Relaxed structures: Fm-3m Mg2Si(111) on R-3m RbLaO2(10-14)

7 cells of Mg2Si(111) on 4 of RbLaO2(10-14), with [1-21] along [1-210]; the film is strained by −0.5% and −3.9% in the plane and +1.2% along its normal. The learned potential PET-MAD placed the film on the substrate, for up to three pairs of terminations. DFT then relaxed up to 6 Å on each side of the interface, with the rest of the substrate held and the rest of the film rigid, and the same atoms of each slab alone.

The interface (28 La, 98 Mg, 56 O, 28 Rb and 49 Si atoms), relaxed in r2SCAN+rVV10:
259
Lattice="-7.4447 0 0 -3.7224 -15.5688 0 0 0 56" pbc="T T F"
Rb -7.441 -10.666 6.703
Rb -3.719 -10.666 6.703
Rb -7.441 -2.881 6.703
Rb -3.719 -2.881 6.703
O -9.307 -8.293 6.905
O -5.585 -8.293 6.905
O -5.585 -0.509 6.905
O -1.862 -0.509 6.905
La -7.446 -14.626 7.02
La -3.724 -14.626 7.02
La -7.446 -6.841 7.02
La -3.724 -6.841 7.02
O -9.306 -12.958 7.203
O -5.584 -12.958 7.203
O -5.584 -5.174 7.203
O -1.861 -5.174 7.203
O -7.442 -14.351 9.345
O -3.72 -14.351 9.345
O -7.442 -6.566 9.345
O -3.72 -6.566 9.345
La -9.309 -12.728 9.571
La -5.586 -12.728 9.571
Rb -9.303 -8.913 9.639
Rb -5.58 -8.913 9.639
La -5.586 -4.944 9.571
La -1.864 -4.944 9.571
Rb -5.58 -1.128 9.639
Rb -1.858 -1.128 9.639
O -7.444 -11.172 9.85
O -3.722 -11.172 9.85
O -7.444 -3.388 9.85
O -3.722 -3.388 9.85
O -9.306 -12.599 12.062
O -5.583 -12.599 12.062
O -5.583 -4.814 12.062
O -1.861 -4.814 12.062
Rb -7.445 -14.904 12.3
Rb -3.722 -14.904 12.3
La -7.445 -11.012 12.3
La -3.722 -11.012 12.3
Rb -7.445 -7.12 12.3
Rb -3.722 -7.12 12.3
La -7.445 -3.228 12.3
La -3.722 -3.228 12.3
O -9.306 -9.425 12.538
O -5.583 -9.425 12.538
O -5.583 -1.641 12.538
O -1.861 -1.641 12.538
O -7.445 -10.819 14.75
O -3.722 -10.819 14.75
O -7.445 -3.034 14.75
O -3.722 -3.034 14.75
Rb -9.306 -13.124 14.988
Rb -5.583 -13.124 14.988
La -9.306 -9.232 14.988
La -5.583 -9.232 14.988
Rb -5.583 -5.34 14.988
Rb -1.861 -5.34 14.988
La -5.583 -1.448 14.988
La -1.861 -1.448 14.988
O -7.445 -15.43 15.226
O -3.722 -15.43 15.226
O -7.445 -7.645 15.226
O -3.722 -7.645 15.226
O -9.306 -9.039 17.438
O -5.583 -9.039 17.438
O -5.583 -1.255 17.438
O -1.861 -1.255 17.438
La -7.445 -15.236 17.676
La -3.722 -15.236 17.676
Rb -7.445 -11.344 17.676
Rb -3.722 -11.344 17.676
La -7.445 -7.452 17.676
La -3.722 -7.452 17.676
Rb -7.445 -3.56 17.676
Rb -3.722 -3.56 17.676
O -9.306 -13.65 17.913
O -5.583 -13.65 17.913
O -5.583 -5.865 17.913
O -1.861 -5.865 17.913
O -7.475 -15.013 20.115
O -3.696 -15.013 20.133
O -7.427 -7.268 20.129
O -3.729 -7.261 20.109
La -9.305 -13.484 20.341
La -5.588 -13.446 20.35
Rb -1.834 -1.803 20.295
Rb -5.572 -9.559 20.386
Rb -9.318 -9.54 20.368
La -5.575 -5.704 20.39
La -1.846 -5.642 20.361
Rb -5.583 -1.787 20.444
O -7.519 -11.842 20.629
O -3.791 -4.114 20.622
O -3.67 -11.882 20.67
O -7.352 -4.108 20.697
O -5.634 -13.188 22.632
O -1.86 -5.432 22.669
Rb -3.658 -7.731 22.94
O -1.841 -2.461 22.882
La -7.47 -11.627 23.027
Rb -3.56 -0.024 23.03
La -3.761 -11.735 23.063
Rb -7.399 -7.78 23.071
O -5.543 -5.617 23.127
La -7.494 -3.879 23.106
La -3.67 -3.864 23.051
O -9.26 -13.224 23.23
O -9.385 -9.979 23.237
Rb -7.411 -0.016 23.204
O -5.547 -2.307 23.346
O -5.582 -10.302 23.428
Mg -9.445 -9.3 25.125
Mg -5.501 -6.1 25.182
Mg -9.221 -13.248 25.322
Mg -5.474 -1.98 25.322
Mg -5.564 -10.516 25.443
Mg -5.468 -15.246 26.073
Mg -1.726 -4.135 26.093
Si -4.252 -12.978 26.273
Si -4.259 -8.506 26.32
Si -7.931 -6.354 26.261
Si -7.981 -15.315 26.384
Si -7.984 -10.944 26.383
Si -4.22 -4.132 26.381
Si -0.466 -1.908 26.422
Mg -6.818 -8.542 27.24
Mg -2.991 -6.475 27.241
Mg -6.766 -13 27.317
Mg -10.36 -15.269 27.396
Mg -3.052 -10.837 27.357
Mg -6.619 -4.155 27.39
Mg -3.11 -1.924 27.375
Mg -4.217 -13.04 29.111
Mg -7.942 -10.814 29.13
Mg -4.24 -8.579 29.092
Mg -7.933 -6.346 29.084
Mg -0.489 -1.926 29.146
Mg -7.924 -15.253 29.167
Mg -4.18 -4.184 29.159
Si -6.72 -8.588 30.048
Si -10.43 -15.257 30.096
Si -6.7 -13.04 30.076
Si -2.994 -10.814 30.077
Si -2.972 -6.38 30.065
Si -6.694 -4.144 30.099
Si -2.985 -1.922 30.091
Mg -5.479 -15.264 31.007
Mg -9.201 -13.04 31.007
Mg -5.479 -10.816 31.007
Mg -9.201 -8.592 31.007
Mg -5.479 -6.368 31.007
Mg -1.756 -4.144 31.007
Mg -5.479 -1.92 31.007
Mg -10.418 -15.264 32.831
Mg -6.695 -13.04 32.831
Mg -2.973 -10.816 32.831
Mg -6.695 -8.591 32.831
Mg -2.973 -6.367 32.831
Mg -6.695 -4.143 32.831
Mg -2.973 -1.919 32.831
Si -5.466 -15.264 33.767
Si -9.188 -13.04 33.767
Si -5.466 -10.816 33.767
Si -9.188 -8.592 33.767
Si -5.466 -6.368 33.767
Si -1.743 -4.144 33.767
Si -5.466 -1.919 33.767
Mg -7.96 -15.264 34.701
Mg -4.238 -13.04 34.701
Mg -7.96 -10.816 34.701
Mg -4.238 -8.592 34.701
Mg -7.96 -6.368 34.701
Mg -4.238 -4.144 34.701
Mg -0.516 -1.92 34.701
Mg -5.454 -15.264 36.526
Mg -9.177 -13.04 36.526
Mg -5.454 -10.816 36.526
Mg -9.177 -8.591 36.526
Mg -5.454 -6.367 36.526
Mg -1.732 -4.143 36.526
Mg -5.454 -1.919 36.526
Si -7.947 -15.264 37.462
Si -4.225 -13.04 37.462
Si -7.947 -10.816 37.462
Si -4.225 -8.592 37.462
Si -7.947 -6.368 37.462
Si -4.225 -4.144 37.462
Si -0.502 -1.919 37.462
Mg -10.442 -15.264 38.396
Mg -6.719 -13.04 38.396
Mg -2.997 -10.816 38.396
Mg -6.719 -8.592 38.396
Mg -2.997 -6.368 38.396
Mg -6.719 -4.144 38.396
Mg -2.997 -1.92 38.396
Mg -7.936 -15.264 40.221
Mg -4.214 -13.04 40.221
Mg -7.936 -10.816 40.221
Mg -4.214 -8.591 40.221
Mg -7.936 -6.367 40.221
Mg -4.214 -4.143 40.221
Mg -0.491 -1.919 40.221
Si -10.429 -15.264 41.157
Si -6.706 -13.04 41.157
Si -2.984 -10.816 41.157
Si -6.706 -8.592 41.157
Si -2.984 -6.368 41.157
Si -6.706 -4.144 41.157
Si -2.984 -1.919 41.157
Mg -5.479 -15.264 42.091
Mg -9.201 -13.04 42.091
Mg -5.479 -10.816 42.091
Mg -9.201 -8.592 42.091
Mg -5.479 -6.368 42.091
Mg -1.756 -4.144 42.091
Mg -5.479 -1.92 42.091
Mg -10.418 -15.264 43.916
Mg -6.695 -13.04 43.916
Mg -2.973 -10.816 43.916
Mg -6.695 -8.591 43.916
Mg -2.973 -6.367 43.916
Mg -6.695 -4.143 43.916
Mg -2.973 -1.919 43.916
Si -5.467 -15.264 44.829
Si -9.189 -13.04 44.829
Si -5.467 -10.816 44.829
Si -9.189 -8.592 44.829
Si -5.467 -6.367 44.829
Si -1.744 -4.143 44.829
Si -5.467 -1.919 44.829
Mg -7.96 -15.265 45.783
Mg -4.238 -13.04 45.783
Mg -7.96 -10.816 45.783
Mg -4.238 -8.592 45.783
Mg -7.96 -6.368 45.783
Mg -4.238 -4.144 45.783
Mg -0.515 -1.92 45.783
Mg -5.453 -15.264 47.562
Mg -9.176 -13.04 47.562
Mg -5.453 -10.816 47.562
Mg -9.176 -8.592 47.562
Mg -5.453 -6.368 47.562
Mg -1.731 -4.144 47.562
Mg -5.453 -1.92 47.562
Si -7.939 -15.264 48.567
Si -4.217 -13.04 48.567
Si -7.939 -10.816 48.567
Si -4.217 -8.592 48.567
Si -7.939 -6.368 48.567
Si -4.217 -4.144 48.567
Si -0.494 -1.92 48.567
Mg -10.43 -15.264 49.322
Mg -6.708 -13.039 49.322
Mg -2.985 -10.815 49.322
Mg -6.708 -8.591 49.322
Mg -2.985 -6.367 49.322
Mg -6.708 -4.143 49.322
Mg -2.985 -1.919 49.322

The strained slab of Fm-3m Mg2Si(111) alone (98 Mg and 49 Si atoms), relaxed in r2SCAN+rVV10:
147
Lattice="-7.4447 0 0 -3.7224 -15.5688 0 0 0 38.4" pbc="T T F"
Mg -5.455 -15.259 7.348
Mg -9.177 -13.035 7.348
Mg -5.455 -10.81 7.348
Mg -9.178 -8.586 7.349
Mg -5.455 -6.362 7.349
Mg -1.733 -4.138 7.349
Mg -5.455 -1.914 7.348
Si -7.948 -15.259 8.08
Si -4.225 -13.035 8.08
Si -7.948 -10.81 8.08
Si -4.225 -8.586 8.08
Si -7.948 -6.362 8.08
Si -4.225 -4.138 8.08
Si -0.503 -1.914 8.08
Mg -10.433 -15.258 9.073
Mg -6.71 -13.034 9.073
Mg -2.988 -10.81 9.073
Mg -6.711 -8.586 9.073
Mg -2.988 -6.362 9.073
Mg -6.711 -4.138 9.073
Mg -2.988 -1.914 9.073
Mg -7.925 -15.258 10.871
Mg -4.202 -13.034 10.871
Mg -7.925 -10.81 10.871
Mg -4.202 -8.585 10.871
Mg -7.925 -6.361 10.871
Mg -4.202 -4.137 10.871
Mg -0.48 -1.913 10.872
Si -10.419 -15.258 11.815
Si -6.697 -13.034 11.815
Si -2.974 -10.809 11.815
Si -6.697 -8.585 11.815
Si -2.974 -6.361 11.815
Si -6.697 -4.137 11.815
Si -2.974 -1.913 11.815
Mg -5.469 -15.257 12.743
Mg -9.191 -13.033 12.743
Mg -5.469 -10.809 12.743
Mg -9.191 -8.585 12.743
Mg -5.469 -6.361 12.743
Mg -1.746 -4.137 12.743
Mg -5.469 -1.913 12.743
Mg -10.408 -15.257 14.567
Mg -6.685 -13.033 14.567
Mg -2.963 -10.809 14.567
Mg -6.685 -8.584 14.567
Mg -2.963 -6.36 14.567
Mg -6.685 -4.136 14.567
Mg -2.963 -1.912 14.567
Si -5.456 -15.257 15.504
Si -9.178 -13.033 15.504
Si -5.456 -10.809 15.504
Si -9.178 -8.585 15.504
Si -5.456 -6.361 15.504
Si -1.733 -4.136 15.504
Si -5.456 -1.912 15.504
Mg -7.95 -15.257 16.438
Mg -4.228 -13.033 16.438
Mg -7.95 -10.809 16.438
Mg -4.228 -8.585 16.438
Mg -7.95 -6.361 16.438
Mg -4.228 -4.137 16.438
Mg -0.506 -1.913 16.438
Mg -5.444 -15.257 18.262
Mg -9.167 -13.033 18.262
Mg -5.444 -10.809 18.262
Mg -9.167 -8.584 18.262
Mg -5.444 -6.36 18.262
Mg -1.722 -4.136 18.262
Mg -5.444 -1.912 18.262
Si -7.937 -15.257 19.199
Si -4.215 -13.033 19.199
Si -7.937 -10.809 19.199
Si -4.215 -8.585 19.199
Si -7.937 -6.361 19.199
Si -4.215 -4.136 19.199
Si -0.492 -1.912 19.199
Mg -10.432 -15.257 20.133
Mg -6.709 -13.033 20.133
Mg -2.987 -10.809 20.133
Mg -6.71 -8.585 20.133
Mg -2.987 -6.361 20.133
Mg -6.709 -4.137 20.133
Mg -2.987 -1.913 20.133
Mg -7.926 -15.257 21.957
Mg -4.204 -13.033 21.957
Mg -7.926 -10.809 21.957
Mg -4.204 -8.584 21.957
Mg -7.926 -6.36 21.957
Mg -4.204 -4.136 21.957
Mg -0.481 -1.912 21.957
Si -10.419 -15.257 22.893
Si -6.696 -13.033 22.893
Si -2.974 -10.809 22.893
Si -6.696 -8.585 22.893
Si -2.974 -6.361 22.893
Si -6.696 -4.136 22.893
Si -2.974 -1.912 22.893
Mg -5.469 -15.257 23.827
Mg -9.191 -13.033 23.827
Mg -5.469 -10.809 23.827
Mg -9.191 -8.585 23.827
Mg -5.469 -6.361 23.827
Mg -1.746 -4.137 23.827
Mg -5.469 -1.913 23.827
Mg -10.408 -15.257 25.652
Mg -6.685 -13.033 25.652
Mg -2.963 -10.809 25.652
Mg -6.685 -8.584 25.652
Mg -2.963 -6.36 25.652
Mg -6.685 -4.136 25.652
Mg -2.963 -1.912 25.652
Si -5.457 -15.257 26.565
Si -9.179 -13.033 26.565
Si -5.457 -10.809 26.565
Si -9.179 -8.585 26.565
Si -5.457 -6.361 26.565
Si -1.734 -4.136 26.565
Si -5.457 -1.912 26.565
Mg -7.95 -15.258 27.519
Mg -4.228 -13.034 27.519
Mg -7.95 -10.809 27.519
Mg -4.228 -8.585 27.519
Mg -7.95 -6.361 27.519
Mg -4.228 -4.137 27.519
Mg -0.505 -1.913 27.519
Mg -5.443 -15.257 29.298
Mg -9.166 -13.033 29.298
Mg -5.443 -10.809 29.298
Mg -9.166 -8.585 29.298
Mg -5.443 -6.361 29.298
Mg -1.721 -4.137 29.298
Mg -5.443 -1.913 29.298
Si -7.929 -15.257 30.303
Si -4.207 -13.033 30.303
Si -7.929 -10.809 30.303
Si -4.207 -8.585 30.303
Si -7.929 -6.361 30.303
Si -4.207 -4.137 30.303
Si -0.484 -1.913 30.303
Mg -10.42 -15.257 31.058
Mg -6.698 -13.032 31.058
Mg -2.975 -10.808 31.058
Mg -6.698 -8.584 31.058
Mg -2.975 -6.36 31.058
Mg -6.698 -4.136 31.058
Mg -2.975 -1.912 31.058
